Relaxed crystal structures

CaLa2Cu2O6 (I4/mmm), relaxed in r2SCAN:
{"group": "I4/mmm", "cell": {"a": 3.804, "c": 19.385}, "sites": [["Ca", "2a", 0, 0, 0], ["La", "4e", 0, 0, 0.1749], ["Cu", "4e", 0, 0, 0.42], ["O", "4e", 0, 0, 0.295], ["O", "8g", 0, 0.5, 0.0818]]}

Sr2CuPdO4 (P21/m), relaxed in r2SCAN:
{"group": "P2_1/m", "cell": {"a": 7.202, "b": 3.956, "c": 8.472, "beta": 102.56}, "sites": [["Sr", "2e", 0.1593, 0.25, 0.6622], ["Sr", "2e", 0.6701, 0.25, 0.6636], ["Cu", "2e", 0.0309, 0.25, 0.1214], ["Pd", "2e", 0.5194, 0.25, 0.1321], ["O", "2e", 0.0865, 0.25, 0.355], ["O", "2e", 0.9714, 0.25, 0.8904], ["O", "2e", 0.5926, 0.25, 0.3725], ["O", "2e", 0.4528, 0.25, 0.8848]]}

Ba3CuBeO5 (P21/m), relaxed in r2SCAN:
{"group": "P2_1/m", "cell": {"a": 9.818, "b": 4.538, "c": 9.316, "beta": 119.83}, "sites": [["Ba", "2e", 0.3413, 0.25, 0.3354], ["Ba", "2e", 0.0013, 0.25, 0.6641], ["Ba", "2e", 0.6733, 0.25, 1.0195], ["Cu", "2a", 0, 0, 0], ["Be", "2e", 0.667, 0.25, 0.3468], ["O", "2e", 0.5104, 0.25, 0.1766], ["O", "2e", 0.6677, 0.25, 0.518], ["O", "2e", 0.8251, 0.25, 0.345], ["O", "2e", 0.1621, 0.25, 0.001], ["O", "2e", 0.0195, 0.25, 0.1772]]}

Ra3CuBeO5 (P21/m), relaxed in r2SCAN:
{"group": "P2_1/m", "cell": {"a": 10.014, "b": 4.649, "c": 9.54, "beta": 119.88}, "sites": [["Ra", "2e", 0.3394, 0.25, 0.3379], ["Ra", "2e", 0.0055, 0.25, 0.6655], ["Ra", "2e", 0.671, 0.25, 0.0141], ["Cu", "2a", 0, 0, 0], ["Be", "2e", 0.667, 0.25, 0.3452], ["O", "2e", 0.5115, 0.25, 0.1799], ["O", "2e", 0.6703, 0.25, 0.5139], ["O", "2e", 0.8214, 0.25, 0.3418], ["O", "2e", 0.1581, 0.25, 0.0029], ["O", "2e", 0.0125, 0.25, 0.1688]]}
